Relaxed structures from a DFT study of Co substituting for Ti at the (011) twin boundary in C54 TiSi2

They can include metastable forms and reference structures, such as a clean host or a free molecule. Learned potentials proposed many of the starting structures, and made any amorphous part.

A bicrystal and its third vector (CoSi128Ti63), relaxed in r2SCAN:
192
Lattice="9.5577 5.9227 0.0004 -9.5577 5.9227 0.0016 -0.0015 0.0041 23.8731" pbc="T T T"
Ti -0.64 1.71 0
Ti -4.144 4.671 0
Ti 0.637 4.673 0
Ti -5.416 7.633 0.001
Ti -0.641 7.633 0.003
Ti 4.141 7.635 0
Ti 0.636 10.595 0.003
Si 1.78 2.647 1.152
Si -3 2.651 1.152
Si -6.562 5.612 1.154
Si -1.777 5.606 1.153
Si 2.999 5.611 1.154
Si 7.773 5.61 1.153
Si -3.003 8.572 1.156
Si 1.776 8.572 1.154
Si 0.604 0.651 1.993
Si -5.385 3.609 1.99
Si -0.604 3.607 1.987
Si 4.173 3.61 1.988
Si -4.177 6.567 1.986
Si 0.607 6.572 1.991
Si 5.386 6.571 1.989
Si -0.608 9.537 1.996
Ti -1.777 1.575 3.023
Ti -3 4.538 3.027
Ti 1.779 4.533 3.027
Ti 6.555 4.537 3.035
Ti -6.558 7.496 3.032
Ti -1.776 7.493 3.022
Ti 3 7.501 3.025
Ti 1.773 10.458 3.028
Si 0.587 2.502 3.98
Si -5.368 5.471 3.979
Si -0.588 5.467 3.977
Si 4.194 5.479 3.97
Si -4.188 8.428 3.968
Si 0.593 8.428 3.979
Si 5.366 8.425 3.971
Si -0.595 11.389 3.981
Si -1.777 3.518 5.015
Si 3.003 3.519 5.01
Si -7.776 6.483 5.029
Si -2.989 6.48 5.016
Si 1.795 6.483 5.015
Si 6.573 6.487 5.033
Si 2.994 9.438 5.023
Si -1.786 9.461 5.036
Ti -0.604 1.47 5.983
Ti -4.182 4.436 5.972
Ti 0.604 4.443 5.969
Ti 5.386 4.434 5.953
Ti -5.365 7.403 5.975
Ti -0.597 7.398 5.969
Ti 4.197 7.395 5.979
Ti 0.574 10.367 6
Si -2.987 2.383 6.913
Si 1.804 2.409 6.919
Si -6.556 5.357 6.922
Si -1.78 5.356 6.921
Si 3.006 5.365 6.919
Si -2.989 8.285 6.878
Si 1.792 8.314 6.918
Si 7.734 5.31 6.975
Si 0.605 0.46 7.948
Si -0.579 3.41 7.949
Si 4.211 3.425 7.949
Si -5.364 3.41 7.969
Si 5.394 6.344 8.007
Si -4.182 6.388 7.985
Si 0.591 6.364 7.962
Si -0.541 9.281 7.958
Ti -1.77 1.404 8.919
Ti -2.992 4.344 8.91
Ti 1.801 4.347 8.912
Co 6.467 4.406 8.936
Ti -6.526 7.338 8.919
Ti -1.779 7.301 8.911
Ti 3.027 7.283 8.909
Ti 1.769 10.27 8.914
Si 0.607 2.324 9.948
Si -5.384 5.273 9.947
Si 5.399 8.211 9.931
Si -4.138 8.273 9.917
Si -0.554 11.245 9.936
Si -0.599 5.276 9.954
Si 4.152 5.27 9.975
Si 0.611 8.232 9.96
Si 6.562 6.182 10.745
Si -1.829 9.279 10.712
Si -1.774 3.284 10.786
Si 3.004 3.264 10.786
Si -7.769 6.245 10.784
Si -3.013 6.234 10.777
Si 1.786 6.232 10.784
Si 3.005 9.191 10.776
Ti -0.645 1.248 11.925
Ti -4.141 4.199 11.933
Ti 0.638 4.218 11.936
Ti -5.404 7.182 11.926
Ti -0.654 7.184 11.92
Ti 4.151 7.172 11.932
Ti 0.604 10.133 11.904
Ti 5.409 4.21 11.958
Si -1.786 9.219 13.044
Si -1.77 3.276 13.089
Si 3.006 3.276 13.091
Si -7.797 6.234 13.087
Si -3.006 6.242 13.075
Si 1.775 6.24 13.086
Si 6.555 6.244 13.078
Si 2.994 9.198 13.083
Si 0.602 2.311 13.924
Si -5.387 5.279 13.913
Si -0.613 5.283 13.916
Si 4.168 5.281 13.931
Si -4.18 8.235 13.925
Si 0.598 8.234 13.915
Si 5.379 8.237 13.927
Si -0.611 11.193 13.922
Ti -3.005 4.352 14.947
Ti 6.552 4.352 14.937
Ti -1.783 7.318 14.947
Ti -1.779 1.389 14.955
Ti 1.773 4.352 14.954
Ti -6.562 7.309 14.952
Ti 2.995 7.316 14.951
Ti 1.771 10.273 14.953
Si 0.586 0.458 15.905
Si -5.373 3.416 15.905
Si -0.596 3.417 15.907
Si 4.184 3.416 15.907
Si -4.194 6.377 15.906
Si 0.583 6.381 15.905
Si 5.368 6.377 15.907
Si -0.598 9.346 15.898
Si -2.998 2.407 16.945
Si 1.784 2.406 16.947
Si -6.571 5.369 16.944
Si -1.792 5.368 16.944
Si 2.987 5.371 16.944
Si 7.763 5.366 16.943
Si -2.996 8.332 16.942
Si 1.782 8.33 16.946
Ti -0.603 1.486 17.898
Ti -4.188 4.447 17.898
Ti 0.592 4.448 17.897
Ti 5.37 4.446 17.899
Ti -5.379 7.409 17.901
Ti -0.602 7.41 17.897
Ti 4.178 7.409 17.899
Ti 0.591 10.37 17.896
Si -1.791 3.528 18.853
Si 2.988 3.526 18.855
Si -7.775 6.487 18.855
Si -2.997 6.488 18.854
Si 1.783 6.488 18.853
Si 6.559 6.488 18.854
Si -1.793 9.45 18.853
Si 2.987 9.45 18.853
Si 0.585 2.514 19.894
Si -5.373 5.477 19.895
Si -0.595 5.475 19.893
Si 4.185 5.478 19.895
Si -4.194 8.438 19.895
Si 0.585 8.437 19.895
Si 5.364 8.439 19.894
Si -0.596 11.398 19.893
Ti -1.782 1.58 20.846
Ti -3.006 4.544 20.846
Ti 1.772 4.543 20.848
Ti 6.553 4.543 20.846
Ti -6.562 7.505 20.848
Ti -1.782 7.505 20.847
Ti 2.995 7.504 20.848
Ti 1.774 10.465 20.847
Si 0.6 0.656 21.88
Si -5.388 3.618 21.88
Si -0.609 3.62 21.88
Si 4.17 3.617 21.881
Si -4.179 6.58 21.881
Si 0.6 6.582 21.88
Si 5.378 6.579 21.881
Si -0.61 9.542 21.882
Si -3.005 2.657 22.717
Si 1.773 2.656 22.718
Si -6.56 5.618 22.718
Si -1.783 5.618 22.718
Si 2.998 5.618 22.719
Si 7.775 5.616 22.718
Si -3.005 8.58 22.72
Si 1.774 8.581 22.719
Ti 5.413 4.676 23.87

A bicrystal and its third vector (CoSi32Ti15), relaxed in r2SCAN:
48
Lattice="4.7789 0 -0.0023 0 5.9227 0.0028 -0.0113 0.0112 23.7754" pbc="T T T"
Ti 4.132 1.714 0.013
Ti 0.628 4.675 0.012
Si 1.772 2.652 1.164
Si 2.989 5.611 1.165
Si 0.603 0.65 1.995
Si 4.166 3.612 1.999
Ti 2.997 1.579 3.032
Ti 1.77 4.538 3.049
Si 0.587 2.492 3.976
Si 4.189 5.481 3.985
Si 1.803 0.572 5.043
Si 3.014 3.547 5.046
Ti 4.192 1.459 5.997
Ti 0.599 4.445 5.982
Si 1.815 2.353 6.857
Si 2.98 5.297 6.981
Si 4.322 3.359 7.941
Si 0.645 0.446 7.98
Ti 3.097 1.401 8.892
Co 1.625 4.408 8.909
Si 0.676 2.323 9.905
Si 4.239 5.328 9.912
Si 2.963 3.361 10.64
Si 1.803 0.244 10.693
Ti 4.124 1.271 11.842
Ti 0.598 4.204 11.871
Si 1.737 0.344 13
Si 2.978 3.308 12.971
Si 4.139 5.295 13.842
Si 0.568 2.323 13.855
Ti 2.969 1.409 14.864
Ti 1.746 4.367 14.856
Si 0.563 0.469 15.826
Si 4.154 3.435 15.82
Si 1.757 2.424 16.86
Si 2.957 5.388 16.858
Ti 4.149 1.505 17.812
Ti 0.564 4.463 17.81
Si 1.753 0.582 18.768
Si 2.96 3.544 18.769
Si 0.558 2.532 19.808
Si 4.156 5.494 19.807
Ti 2.968 1.598 20.76
Ti 1.745 4.56 20.761
Si 0.572 0.673 21.795
Si 4.141 3.635 21.795
Si 1.746 2.675 22.631
Si 2.97 5.634 22.632
